Relaxed structures from a DFT study of Zn at the coincidence interface of Mo(001) with TiN(001)

They can include metastable forms and reference structures, such as a clean host or a free molecule. Learned potentials proposed many of the starting structures, and made any amorphous part.

A periodic cell (Mo73N36Ti36Zn), relaxed in r2SCAN with the first 26 atoms held:
146
Lattice="6.3013 6.3013 0 -6.3013 6.3013 0 -0.3913 -0.3913 23.6406" pbc="T T T"
Ti 0.128 2.231 19.224
N -2.032 6.373 19.151
Ti 2.118 4.221 19.257
N -4.114 4.291 19.339
Ti 0.077 6.375 19.267
Ti -2.03 8.482 19.267
Ti 2.101 8.51 19.252
Ti 0.106 10.506 19.252
Ti -2.035 4.213 19.351
N 0.045 4.298 19.352
N 4.235 4.281 19.358
N 2.178 6.338 19.358
Ti -4.191 6.37 19.351
Ti 4.269 6.372 19.354
N 0.043 8.448 19.354
N -4.107 8.45 19.352
N 0.029 0.049 19.465
N -2.054 2.132 19.465
Mo -3.588 4.816 21.495
Mo -0.289 4.812 21.5
Mo 2.977 5.08 21.509
Mo -3.592 8.115 21.5
Mo -0.277 8.128 21.508
Mo -0.518 1.585 21.584
Mo 3.044 7.966 21.555
Mo -0.438 11.449 21.555
Mo 0.07 2.168 0.993
Mo -3.085 5.315 0.98
Mo 0.058 5.32 0.971
Mo 3.197 5.295 0.981
Mo -3.079 8.458 0.974
Mo 0.05 8.451 0.975
Mo 3.193 8.466 0.995
Mo 0.066 11.593 0.995
Mo -1.515 3.739 2.525
Mo 1.638 3.734 2.521
Mo -4.658 6.881 2.526
Mo -1.514 6.884 2.506
Mo 1.628 6.881 2.528
Mo -1.518 10.026 2.53
Mo 1.633 10.032 2.533
Mo 4.784 6.88 2.577
Mo 0.062 2.159 4.122
Mo -3.089 5.306 4.136
Mo 0.061 5.317 4.126
Mo 3.208 5.306 4.136
Mo -3.084 8.458 4.13
Mo 0.058 8.459 4.14
Mo 3.202 8.457 4.136
Mo 0.06 11.6 4.138
Mo -1.517 3.734 5.666
Mo 1.648 3.739 5.673
Mo -4.662 6.876 5.665
Mo -1.516 6.879 5.686
Mo 1.639 6.88 5.698
Mo 4.777 6.868 5.691
Mo -1.518 10.036 5.717
Mo 1.638 10.033 5.692
Mo 0.073 2.145 7.206
Mo -3.086 5.305 7.294
Mo 0.058 5.345 7.279
Mo 3.205 5.31 7.289
Mo -3.066 8.444 7.285
Mo 0.058 8.458 7.269
Mo 3.175 8.46 7.278
Mo 0.075 11.586 7.287
Mo -1.389 3.611 8.739
Mo 1.51 3.612 8.745
Mo 4.909 7.009 8.749
Mo -1.585 6.805 8.844
Mo -4.718 6.941 8.753
Mo 1.722 10.107 8.839
Mo 1.734 6.785 8.887
Mo -1.617 10.131 8.897
Mo 0.059 8.47 10.008
Mo -2.769 8.49 10.55
Mo 0.03 2.18 10.556
Mo 0.027 11.283 10.554
Mo 0.038 5.718 10.661
Mo 2.809 8.487 10.656
Mo -2.172 4.385 10.967
Mo 2.287 4.386 11.004
Mo 4.137 6.229 11.009
Zn -4.038 6.251 11.059
Ti 0.063 8.46 12.554
N 0.046 6.35 12.826
N -2.062 8.458 12.809
N 2.171 8.472 12.84
N 0.059 10.581 12.827
N 0.061 2.15 12.884
Ti 0.077 0.099 12.983
Ti 2.114 2.142 12.987
Ti -1.984 2.17 12.97
Ti 0.049 4.199 12.974
Ti -4.202 4.256 12.986
N -2.053 4.271 13.009
N 2.154 4.265 13.024
Ti -2.039 6.42 12.975
Ti 2.1 6.423 13.01
N 4.255 6.366 13.029
Ti -1.978 10.498 12.974
N -4.167 6.382 13.099
Ti -2.049 4.262 15.036
N -2.044 6.363 15.033
Ti 0.056 6.388 15.033
Ti -2.017 8.467 15.039
N 0.058 8.465 15.024
N 0.053 0.052 15.09
N -2.054 2.163 15.083
Ti 0.054 2.165 15.118
N -4.144 4.261 15.062
N 0.053 4.273 15.071
Ti 2.157 4.26 15.057
N 4.26 4.264 15.059
Ti -4.142 6.357 15.095
N 2.157 6.366 15.067
Ti 4.259 6.363 15.059
N -4.134 8.465 15.076
Ti 2.133 8.468 15.059
Ti 0.055 10.537 15.065
Ti 0.035 0.058 17.246
Ti -2.047 2.144 17.242
N 0.056 2.161 17.191
Ti -4.125 4.274 17.187
N -2.045 4.251 17.203
Ti 0.037 4.283 17.193
N 2.158 4.263 17.182
Ti 4.258 4.291 17.201
N -4.156 6.362 17.224
Ti -2.043 6.355 17.189
N 0.065 6.367 17.178
Ti 2.181 6.365 17.189
N 4.26 6.367 17.223
Ti -4.124 8.446 17.195
N -2.04 8.472 17.177
Ti 0.045 8.451 17.198
N 2.157 8.464 17.18
N 0.057 10.563 17.18
Mo -1.912 6.492 22.946
Mo 1.244 3.343 22.991
Mo -1.908 3.366 23.027
Mo -5.037 6.494 23.026
Mo 1.224 6.496 22.99
Mo -1.905 9.627 22.992
Mo 1.235 9.635 22.997
Mo 4.385 6.486 23.177

A periodic cell (Mo73N36Ti36Zn), relaxed in r2SCAN with the first 26 atoms held:
146
Lattice="6.3013 6.3013 0 -6.3013 6.3013 0 -0.3913 -0.3913 23.6406" pbc="T T T"
Ti 0.128 2.231 19.224
N -2.032 6.373 19.151
Ti 2.118 4.221 19.257
N -4.114 4.291 19.339
Ti 0.077 6.375 19.267
Ti -2.03 8.482 19.267
Ti 2.101 8.51 19.252
Ti 0.106 10.506 19.252
Ti -2.035 4.213 19.351
N 0.045 4.298 19.352
N 4.235 4.281 19.358
N 2.178 6.338 19.358
Ti -4.191 6.37 19.351
Ti 4.269 6.372 19.354
N 0.043 8.448 19.354
N -4.107 8.45 19.352
N 0.029 0.049 19.465
N -2.054 2.132 19.465
Mo -3.588 4.816 21.495
Mo -0.289 4.812 21.5
Mo 2.977 5.08 21.509
Mo -3.592 8.115 21.5
Mo -0.277 8.128 21.508
Mo -0.518 1.585 21.584
Mo 3.044 7.966 21.555
Mo -0.438 11.449 21.555
Mo 0.068 2.172 0.987
Mo -3.087 5.318 0.977
Mo 0.055 5.323 0.971
Mo 3.195 5.298 0.979
Mo -3.081 8.459 0.972
Mo 0.049 8.454 0.97
Mo 3.192 8.469 0.993
Mo 0.065 11.596 0.993
Mo -1.521 3.745 2.521
Mo 1.635 3.739 2.512
Mo -4.661 6.883 2.521
Mo -1.517 6.887 2.508
Mo 1.624 6.885 2.526
Mo -1.52 10.029 2.526
Mo 1.631 10.035 2.535
Mo 4.78 6.883 2.569
Mo 0.058 2.162 4.11
Mo -3.093 5.312 4.132
Mo 0.057 5.321 4.122
Mo 3.206 5.31 4.133
Mo -3.085 8.462 4.123
Mo 0.056 8.461 4.13
Mo 3.198 8.463 4.131
Mo 0.058 11.603 4.131
Mo -1.525 3.744 5.658
Mo 1.64 3.745 5.651
Mo -4.663 6.879 5.656
Mo -1.521 6.885 5.698
Mo 1.636 6.884 5.701
Mo 4.773 6.878 5.676
Mo -1.521 10.041 5.702
Mo 1.633 10.039 5.704
Mo 0.06 2.164 7.176
Mo 0.055 8.461 7.242
Mo -3.092 5.313 7.288
Mo 0.057 5.345 7.281
Mo 3.208 5.31 7.285
Mo -3.061 8.462 7.28
Mo 3.176 8.462 7.282
Mo 0.056 11.582 7.282
Mo -1.407 3.622 8.704
Mo 1.531 3.635 8.692
Mo -4.779 6.993 8.698
Mo 4.895 7.003 8.712
Mo -1.595 6.81 8.883
Mo 1.711 6.807 8.883
Mo -1.6 10.118 8.883
Mo 1.715 10.117 8.88
Mo 0.057 8.466 9.974
Mo 0.059 5.61 10.577
Mo -2.81 8.463 10.564
Mo 2.888 8.459 10.593
Mo 0.056 11.306 10.582
Zn 0.09 2.181 10.668
Mo -2.198 4.403 10.987
Mo 2.306 4.416 10.992
Mo -4.001 6.204 10.988
Mo 4.109 6.214 10.997
Ti 0.062 8.463 12.565
N 0.058 6.345 12.816
N -2.059 8.462 12.812
N 2.175 8.459 12.831
N 0.056 10.578 12.833
Ti 0.058 0.119 12.995
Ti -1.983 2.161 12.996
N 0.054 2.157 12.954
Ti 2.099 2.163 12.997
Ti -4.211 4.194 13.004
Ti 0.059 4.201 12.998
N -2.048 4.266 13.006
N 2.165 4.267 13.016
N -4.139 6.357 13.006
Ti -1.975 6.43 12.987
Ti 2.092 6.427 13.004
N 4.255 6.358 13.019
Ti -1.976 10.495 13.001
Ti -2.037 4.254 15.037
Ti -4.15 6.366 15.037
N -2.045 6.36 15.036
Ti 0.06 6.389 15.046
Ti -2.014 8.465 15.046
N 0.06 8.464 15.032
N -2.056 2.161 15.094
Ti 0.058 2.162 15.148
N -4.14 4.265 15.067
N 0.056 4.276 15.081
Ti 2.152 4.255 15.055
N 4.259 4.266 15.067
N -6.243 6.349 15.094
N 2.163 6.362 15.068
Ti 4.267 6.368 15.056
N -4.128 8.46 15.08
Ti 2.131 8.464 15.07
Ti 0.058 10.535 15.071
Ti 0.042 0.055 17.243
Ti -2.049 2.144 17.243
N 0.056 2.16 17.205
Ti -4.126 4.279 17.178
N -2.045 4.25 17.208
Ti 0.039 4.285 17.194
N 2.16 4.263 17.185
Ti 4.26 4.287 17.197
N -4.154 6.36 17.208
Ti -2.05 6.355 17.184
N 0.065 6.366 17.179
Ti 2.183 6.364 17.196
N 4.262 6.366 17.227
Ti -4.121 8.443 17.193
Ti 0.046 8.45 17.203
N -2.039 8.47 17.179
N 2.158 8.464 17.182
N 0.059 10.563 17.182
Mo -1.912 6.494 22.946
Mo 1.241 3.345 22.987
Mo -1.909 3.369 23.025
Mo -5.037 6.497 23.024
Mo 1.223 6.498 22.988
Mo -1.907 9.629 22.989
Mo 1.232 9.637 23
Mo 4.384 6.488 23.174

A slab (Mo73N36Ti36Zn), relaxed in r2SCAN with the first 26 atoms held:
146
Lattice="6.3013 6.3013 0 -6.3013 6.3013 0 0 0 35.49" pbc="T T F"
Ti 0.128 2.231 12.841
N -2.032 6.373 12.768
Ti 2.118 4.221 12.874
Ti 0.077 6.375 12.884
Ti -2.03 8.482 12.884
Ti 2.101 8.51 12.869
Ti 0.106 10.506 12.869
Ti -2.035 4.213 12.968
N -4.114 4.291 12.956
N 0.045 4.298 12.969
N 4.235 4.281 12.975
N 2.178 6.338 12.975
Ti -4.191 6.37 12.968
Ti 4.269 6.372 12.971
N 0.043 8.448 12.971
N -4.107 8.45 12.969
N 0.029 0.049 13.082
N -2.054 2.132 13.082
Mo -3.588 4.816 15.112
Mo -0.289 4.812 15.117
Mo 2.977 5.08 15.126
Mo -3.592 8.115 15.117
Mo -0.277 8.128 15.126
Mo -0.518 1.585 15.201
Mo 3.044 7.966 15.172
Mo -0.438 11.449 15.172
N 0.051 2.156 6.527
N -2.043 4.259 6.495
N 2.16 4.265 6.509
N -4.147 6.363 6.495
N 0.057 6.362 6.499
N 4.257 6.362 6.512
N -2.044 8.463 6.498
N 2.162 8.459 6.517
N 0.053 10.567 6.518
Ti 0.056 0.06 6.684
Ti -2.044 2.161 6.684
Ti 2.157 2.159 6.676
Ti -4.143 4.262 6.677
Ti 0.054 4.264 6.675
Ti 4.257 4.26 6.679
Ti -2.045 6.362 6.652
Ti 2.159 6.36 6.679
Ti 0.056 8.46 6.673
N -2.045 6.361 8.646
N 0.056 0.061 8.691
N -2.043 2.16 8.691
Ti 0.06 2.165 8.718
N 2.158 2.158 8.674
N -4.142 4.264 8.68
Ti -2.045 4.257 8.668
N 0.053 4.263 8.674
Ti 2.15 4.254 8.691
N 4.259 4.261 8.679
Ti -4.149 6.361 8.668
Ti 0.06 6.362 8.676
N 2.157 6.363 8.679
Ti 4.259 6.363 8.692
Ti -2.043 8.466 8.677
N 0.055 8.46 8.669
Ti 2.151 8.468 8.702
Ti 0.062 10.557 8.702
Ti 0.04 0.058 10.832
Ti -2.046 2.144 10.833
N 0.057 2.162 10.809
N -2.043 4.249 10.832
Ti -4.121 4.285 10.79
Ti 0.037 4.279 10.782
N 2.156 4.26 10.808
Ti 4.254 4.294 10.809
Ti -2.058 6.348 10.799
N -4.156 6.362 10.831
N 0.064 6.364 10.811
Ti 2.19 6.358 10.807
Ti -4.126 8.443 10.782
N -2.042 8.471 10.81
Ti 0.047 8.452 10.769
N 2.158 8.464 10.813
N 0.058 10.564 10.813
N 4.263 6.367 10.853
Mo 1.243 3.347 16.613
Mo -1.912 6.491 16.561
Mo 1.225 6.499 16.61
Mo -1.905 9.627 16.607
Mo 1.233 9.636 16.62
Mo -1.909 3.365 16.651
Mo -5.039 6.495 16.651
Mo 4.384 6.487 16.805
Mo -3.479 4.926 18.236
Mo -0.336 4.929 18.228
Mo 2.802 4.906 18.234
Mo -3.474 8.068 18.229
Mo -0.341 8.061 18.234
Mo 2.798 8.078 18.246
Mo -0.326 11.202 18.249
Mo -0.324 1.778 18.257
Mo 1.241 3.342 19.791
Mo -1.911 3.352 19.802
Mo -5.054 6.493 19.798
Mo -1.91 6.495 19.762
Mo 1.233 6.49 19.792
Mo -1.913 9.636 19.782
Mo 1.239 9.644 19.8
Mo 4.392 6.492 19.853
Mo -0.338 1.77 21.391
Mo -3.484 4.918 21.389
Mo -0.336 4.921 21.378
Mo 2.813 4.915 21.391
Mo -3.483 8.067 21.38
Mo -0.336 8.068 21.396
Mo 2.816 8.069 21.38
Mo -0.335 11.216 21.388
Mo 1.238 3.345 22.948
Mo -5.064 6.49 22.948
Mo -1.911 6.494 22.934
Mo -1.911 9.642 22.939
Mo -1.916 3.342 22.959
Mo 1.239 6.497 22.97
Mo 4.386 6.492 22.975
Mo 1.237 9.639 22.972
Mo -0.361 1.768 24.526
Mo -3.481 4.905 24.524
Mo -0.345 4.934 24.52
Mo 2.817 4.928 24.523
Mo -3.461 8.068 24.521
Mo 2.804 8.069 24.499
Mo -0.344 11.204 24.52
Mo -0.326 8.067 24.561
Mo 1.237 3.341 26.071
Mo -5.064 6.49 26.07
Mo -1.92 6.473 26.094
Mo 1.26 6.48 26.145
Mo -1.92 9.662 26.094
Mo 1.261 9.654 26.145
Mo -1.925 3.331 26.159
Mo 4.377 6.504 26.161
Mo 2.841 8.069 27.501
Mo -0.249 1.771 27.625
Mo 2.752 4.805 27.596
Mo -0.299 4.869 27.587
Mo -3.541 5.024 27.597
Zn -0.386 8.068 27.629
Mo -0.295 11.272 27.587
Mo -3.538 8.066 27.665
Mo 1.258 3.361 28.968
Mo -5.038 6.477 28.965

A slab (Mo73N36Ti36Zn), relaxed in r2SCAN with the first 26 atoms held:
146
Lattice="6.3013 6.3013 0 -6.3013 6.3013 0 0 0 35.49" pbc="T T F"
Ti 0.128 2.231 12.841
N -2.032 6.373 12.768
Ti 2.118 4.221 12.874
Ti 0.077 6.375 12.884
Ti -2.03 8.482 12.884
Ti 2.101 8.51 12.869
Ti 0.106 10.506 12.869
Ti -2.035 4.213 12.968
N -4.114 4.291 12.956
N 0.045 4.298 12.969
N 4.235 4.281 12.975
N 2.178 6.338 12.975
Ti -4.191 6.37 12.968
Ti 4.269 6.372 12.971
N 0.043 8.448 12.971
N -4.107 8.45 12.969
N 0.029 0.049 13.082
N -2.054 2.132 13.082
Mo -3.588 4.816 15.112
Mo -0.289 4.812 15.117
Mo 2.977 5.08 15.126
Mo -3.592 8.115 15.117
Mo -0.277 8.128 15.126
Mo -0.518 1.585 15.201
Mo 3.044 7.966 15.172
Mo -0.438 11.449 15.172
N 0.052 2.156 6.526
N -2.043 4.259 6.495
N 2.16 4.264 6.509
N -4.146 6.362 6.495
N 0.057 6.361 6.499
N 4.258 6.361 6.512
N -2.044 8.463 6.498
N 2.162 8.458 6.517
N 0.053 10.567 6.517
Ti 0.056 0.059 6.685
Ti -2.045 2.161 6.684
Ti 2.158 2.158 6.675
Ti -4.143 4.262 6.677
Ti 0.055 4.262 6.675
Ti 4.256 4.261 6.679
Ti -2.044 6.361 6.652
Ti 2.158 6.36 6.679
Ti 0.056 8.46 6.673
N -2.045 6.361 8.646
N 0.056 0.06 8.691
N -2.043 2.16 8.691
Ti 0.06 2.164 8.718
N 2.158 2.157 8.674
N -4.142 4.264 8.68
Ti -2.045 4.257 8.668
N 0.053 4.262 8.674
Ti 2.15 4.254 8.69
N 4.259 4.261 8.679
Ti -4.149 6.361 8.668
Ti 0.061 6.362 8.677
N 2.157 6.363 8.679
Ti 4.259 6.363 8.692
Ti -2.043 8.465 8.676
N 0.055 8.46 8.669
Ti 2.152 8.468 8.702
Ti 0.062 10.557 8.701
Ti 0.039 0.058 10.831
Ti -2.046 2.143 10.833
N 0.057 2.162 10.809
N -2.043 4.249 10.832
Ti -4.12 4.285 10.791
Ti 0.038 4.279 10.782
N 2.155 4.259 10.808
Ti 4.254 4.294 10.808
Ti -2.057 6.348 10.798
N -4.156 6.362 10.831
N 0.064 6.363 10.81
Ti 2.19 6.358 10.807
Ti -4.126 8.443 10.782
N -2.042 8.47 10.81
Ti 0.046 8.452 10.77
N 2.158 8.463 10.813
N 0.058 10.563 10.813
N 4.263 6.367 10.853
Mo 1.244 3.349 16.614
Mo -1.914 6.493 16.564
Mo 1.225 6.501 16.614
Mo -1.905 9.631 16.614
Mo 1.233 9.64 16.626
Mo -1.908 3.368 16.654
Mo -5.039 6.499 16.654
Mo 4.384 6.489 16.807
Mo -3.479 4.929 18.233
Mo -0.337 4.935 18.23
Mo 2.803 4.911 18.235
Mo -3.474 8.073 18.23
Mo -0.342 8.066 18.229
Mo 2.797 8.083 18.248
Mo -0.324 11.206 18.248
Mo -0.323 1.784 18.257
Mo -1.91 3.358 19.807
Mo 1.241 3.351 19.795
Mo -5.052 6.5 19.809
Mo -1.908 6.5 19.769
Mo 1.233 6.497 19.794
Mo -1.914 9.642 19.793
Mo 1.24 9.65 19.81
Mo 4.392 6.498 19.854
Mo -0.334 1.777 21.39
Mo -3.484 4.926 21.376
Mo -0.334 4.928 21.38
Mo 2.815 4.925 21.385
Mo -3.483 8.077 21.38
Mo -0.337 8.075 21.377
Mo 2.817 8.077 21.385
Mo -0.332 11.225 21.384
Mo 1.242 3.351 22.94
Mo -1.91 6.502 22.945
Mo -1.911 3.351 22.964
Mo -5.061 6.495 22.972
Mo 1.242 6.508 22.971
Mo 4.392 6.503 22.973
Mo -1.907 9.654 22.96
Mo 1.241 9.651 22.983
Mo -0.343 1.773 24.528
Mo -3.487 4.914 24.513
Mo -0.343 4.945 24.528
Mo 2.826 4.942 24.528
Mo -3.473 8.073 24.527
Mo -0.326 8.086 24.526
Mo 2.808 8.088 24.523
Mo -0.33 11.214 24.514
Mo -1.926 3.346 26.128
Mo 1.241 3.363 26.063
Mo -5.059 6.477 26.138
Mo -1.908 6.491 26.12
Mo 4.389 6.493 26.136
Mo -1.891 9.647 26.124
Mo 1.243 6.537 26.163
Mo 1.244 9.675 26.204
Mo -0.509 7.984 27.546
Mo 2.959 8.013 27.534
Mo -0.316 1.882 27.608
Mo -0.252 4.875 27.589
Mo 2.739 4.857 27.59
Mo -3.434 4.984 27.553
Mo -3.487 8.181 27.608
Mo -0.37 11.276 27.552
Mo 1.244 3.275 28.988
Zn -5.056 6.546 29.017

A slab (Mo74N36Ti36Zn), relaxed in r2SCAN with the first 26 atoms held:
147
Lattice="6.3013 6.3013 0 -6.3013 6.3013 0 0 0 35.49" pbc="T T F"
Ti 0.128 2.231 12.841
N -2.032 6.373 12.768
Ti 2.118 4.221 12.874
Ti 0.077 6.375 12.884
Ti -2.03 8.482 12.884
Ti 2.101 8.51 12.869
Ti 0.106 10.506 12.869
Ti -2.035 4.213 12.968
N -4.114 4.291 12.956
N 0.045 4.298 12.969
N 4.235 4.281 12.975
N 2.178 6.338 12.975
Ti -4.191 6.37 12.968
Ti 4.269 6.372 12.971
N 0.043 8.448 12.971
N -4.107 8.45 12.969
N 0.029 0.049 13.082
N -2.054 2.132 13.082
Mo -3.588 4.816 15.112
Mo -0.289 4.812 15.117
Mo 2.977 5.08 15.126
Mo -3.592 8.115 15.117
Mo -0.277 8.128 15.126
Mo -0.518 1.585 15.201
Mo 3.044 7.966 15.172
Mo -0.438 11.449 15.172
N 0.052 2.156 6.526
N -2.043 4.259 6.495
N 2.16 4.264 6.509
N -4.146 6.362 6.495
N 0.057 6.362 6.499
N 4.257 6.362 6.512
N -2.044 8.463 6.498
N 2.162 8.458 6.517
N 0.053 10.567 6.517
Ti 0.056 0.059 6.684
Ti -2.044 2.161 6.684
Ti 2.157 2.159 6.675
Ti -4.143 4.262 6.677
Ti 0.054 4.263 6.675
Ti 4.257 4.26 6.679
Ti -2.045 6.361 6.652
Ti 2.158 6.36 6.679
Ti 0.056 8.46 6.673
N -2.045 6.361 8.646
N 0.056 0.06 8.691
N -2.043 2.16 8.691
Ti 0.06 2.164 8.717
N 2.158 2.157 8.674
N -4.142 4.264 8.68
Ti -2.045 4.257 8.668
N 0.053 4.263 8.674
Ti 2.15 4.254 8.69
N 4.259 4.261 8.679
Ti -4.149 6.361 8.668
Ti 0.061 6.362 8.676
N 2.158 6.363 8.679
Ti 4.259 6.363 8.692
Ti -2.043 8.465 8.677
N 0.055 8.46 8.669
Ti 2.152 8.468 8.702
Ti 0.063 10.557 8.701
Ti 0.04 0.058 10.831
Ti -2.046 2.144 10.833
N 0.057 2.162 10.809
N -2.043 4.249 10.831
Ti -4.12 4.285 10.79
Ti 0.038 4.279 10.782
N 2.155 4.259 10.808
Ti 4.254 4.294 10.809
Ti -2.057 6.348 10.799
N -4.156 6.362 10.831
N 0.064 6.363 10.81
Ti 2.19 6.358 10.807
Ti -4.126 8.443 10.782
N -2.042 8.47 10.81
Ti 0.047 8.452 10.77
N 2.158 8.463 10.813
N 0.058 10.563 10.813
N 4.263 6.367 10.853
Mo 1.24 3.348 16.613
Mo -1.915 6.491 16.564
Mo 1.222 6.499 16.613
Mo -1.908 9.629 16.61
Mo 1.23 9.638 16.624
Mo -1.911 3.366 16.652
Mo -5.041 6.497 16.652
Mo 4.381 6.488 16.806
Mo -3.485 4.925 18.234
Mo -0.341 4.931 18.23
Mo 2.798 4.907 18.234
Mo -3.478 8.068 18.231
Mo -0.347 8.062 18.228
Mo 2.792 8.079 18.247
Mo -0.328 1.779 18.258
Mo -0.331 11.202 18.25
Mo 1.234 3.345 19.793
Mo -1.917 3.354 19.801
Mo -5.06 6.494 19.799
Mo -1.917 6.498 19.769
Mo 1.226 6.493 19.795
Mo -1.92 9.639 19.786
Mo 1.232 9.644 19.807
Mo 4.385 6.495 19.854
Mo -0.343 1.77 21.394
Mo -3.492 4.919 21.382
Mo -0.343 4.921 21.382
Mo 2.805 4.917 21.386
Mo -3.492 8.069 21.385
Mo -0.347 8.068 21.375
Mo 2.806 8.07 21.385
Mo -0.343 11.218 21.391
Mo 1.23 3.353 22.944
Mo -5.073 6.497 22.947
Mo -1.918 6.495 22.947
Mo -1.922 9.646 22.948
Mo -1.919 3.343 22.953
Mo 1.231 6.504 22.977
Mo 4.379 6.495 22.974
Mo 1.23 9.645 22.979
Mo -0.366 1.769 24.533
Mo -3.491 4.905 24.531
Mo -0.354 4.929 24.531
Mo 2.81 4.925 24.53
Mo -3.473 8.068 24.533
Mo -0.343 8.073 24.516
Mo 2.799 8.074 24.517
Mo -0.35 11.204 24.531
Mo -1.939 3.346 26.124
Mo 1.23 3.354 26.073
Mo -5.073 6.481 26.069
Mo -1.917 6.513 26.139
Mo 1.228 6.512 26.149
Mo 4.372 6.513 26.145
Mo -1.906 9.646 26.122
Mo 1.228 9.626 26.183
Mo -0.348 4.826 27.607
Mo 2.797 4.816 27.607
Mo -3.541 5.006 27.583
Mo -0.451 8.061 27.555
Mo 2.893 8.061 27.553
Mo -0.298 11.311 27.585
Mo -0.271 1.768 27.655
Mo -3.569 8.063 27.654
Mo 1.224 3.445 28.996
Zn 1.226 6.432 29.008
Mo -5.072 6.542 28.982

A slab (Mo74N36Ti36Zn), relaxed in r2SCAN with the first 26 atoms held:
147
Lattice="6.3013 6.3013 0 -6.3013 6.3013 0 0 0 35.49" pbc="T T F"
Ti 0.128 2.231 12.841
N -2.032 6.373 12.768
Ti 2.118 4.221 12.874
Ti 0.077 6.375 12.884
Ti -2.03 8.482 12.884
Ti 2.101 8.51 12.869
Ti 0.106 10.506 12.869
Ti -2.035 4.213 12.968
N -4.114 4.291 12.956
N 0.045 4.298 12.969
N 4.235 4.281 12.975
N 2.178 6.338 12.975
Ti -4.191 6.37 12.968
Ti 4.269 6.372 12.971
N 0.043 8.448 12.971
N -4.107 8.45 12.969
N 0.029 0.049 13.082
N -2.054 2.132 13.082
Mo -3.588 4.816 15.112
Mo -0.289 4.812 15.117
Mo 2.977 5.08 15.126
Mo -3.592 8.115 15.117
Mo -0.277 8.128 15.126
Mo -0.518 1.585 15.201
Mo 3.044 7.966 15.172
Mo -0.438 11.449 15.172
Zn 0.218 8.637 3.726
N 0.052 2.156 6.531
N -2.043 4.258 6.496
N 2.16 4.263 6.51
N -4.147 6.363 6.495
N 0.057 6.354 6.504
N 4.258 6.362 6.512
N -2.051 8.462 6.504
N 2.171 8.457 6.525
N 0.052 10.576 6.525
Ti 0.054 8.459 6.645
Ti 0.056 0.06 6.686
Ti -2.045 2.161 6.686
Ti 2.158 2.158 6.677
Ti -4.142 4.263 6.675
Ti 0.055 4.263 6.677
Ti 4.256 4.262 6.677
Ti -2.045 6.36 6.651
Ti 2.159 6.36 6.677
N -2.045 6.36 8.646
N 0.056 0.06 8.692
N -2.044 2.16 8.692
Ti 0.06 2.165 8.72
N -4.142 4.264 8.679
Ti -2.045 4.257 8.669
N 0.053 4.263 8.675
Ti 2.15 4.254 8.69
N 4.258 4.261 8.677
Ti -4.149 6.361 8.669
Ti 0.06 6.366 8.674
N 2.157 6.362 8.678
Ti 4.26 6.363 8.693
N -4.142 8.459 8.675
Ti -2.039 8.465 8.674
N 0.055 8.46 8.666
Ti 2.146 8.468 8.698
Ti 0.062 10.552 8.697
Ti 0.039 0.058 10.831
Ti -2.046 2.143 10.834
N 0.057 2.161 10.809
N -2.044 4.249 10.832
Ti -4.121 4.284 10.791
Ti 0.038 4.279 10.783
N 2.156 4.259 10.807
Ti 4.255 4.294 10.809
Ti -2.057 6.349 10.798
N -4.156 6.362 10.831
N 0.064 6.363 10.81
Ti 2.19 6.358 10.808
Ti -4.126 8.443 10.783
N -2.042 8.471 10.81
Ti 0.047 8.452 10.774
N 2.159 8.463 10.813
N 0.058 10.563 10.812
N 4.263 6.367 10.853
Mo 1.241 3.347 16.615
Mo -1.914 6.49 16.564
Mo 1.224 6.498 16.614
Mo -1.907 9.628 16.611
Mo 1.232 9.637 16.626
Mo -1.91 3.365 16.653
Mo -5.04 6.496 16.652
Mo 4.383 6.487 16.807
Mo -3.482 4.923 18.234
Mo -0.339 4.93 18.23
Mo 2.8 4.906 18.233
Mo -3.476 8.067 18.231
Mo -0.344 8.06 18.227
Mo 2.794 8.077 18.247
Mo -0.328 11.2 18.25
Mo -0.326 1.778 18.258
Mo 1.238 3.342 19.793
Mo -1.913 3.35 19.804
Mo -5.056 6.491 19.8
Mo -1.914 6.493 19.769
Mo 1.229 6.49 19.797
Mo -1.917 9.635 19.788
Mo 1.236 9.642 19.807
Mo 4.388 6.491 19.854
Mo -0.338 1.767 21.393
Mo -3.488 4.916 21.382
Mo -0.339 4.918 21.38
Mo 2.81 4.914 21.384
Mo -3.488 8.066 21.384
Mo -0.343 8.066 21.375
Mo 2.812 8.067 21.384
Mo -0.338 11.215 21.39
Mo 1.236 3.343 22.943
Mo -5.067 6.489 22.945
Mo -1.916 3.339 22.96
Mo -1.914 6.49 22.95
Mo 1.237 6.494 22.977
Mo 4.386 6.49 22.976
Mo -1.915 9.642 22.954
Mo 1.235 9.639 22.98
Mo -0.361 1.766 24.528
Mo -3.487 4.9 24.528
Mo -0.344 4.933 24.527
Mo 2.811 4.929 24.525
Mo -3.467 8.064 24.528
Mo -0.331 8.065 24.511
Mo 2.799 8.066 24.512
Mo -0.342 11.2 24.527
Mo -1.937 3.331 26.143
Mo 1.236 3.351 26.065
Mo -5.066 6.479 26.065
Mo -1.896 6.5 26.14
Mo 4.363 6.5 26.144
Mo -1.893 9.631 26.137
Mo 1.234 6.508 26.176
Mo 1.235 9.623 26.178
Mo -0.47 8.065 27.526
Mo 2.927 8.065 27.524
Mo -0.25 1.768 27.649
Mo -0.274 4.825 27.594
Mo 2.739 4.812 27.595
Mo -3.558 5.009 27.595
Mo -3.577 8.064 27.648
Mo -0.272 11.313 27.596
Mo 1.232 3.355 28.992
Mo -5.066 6.475 28.99
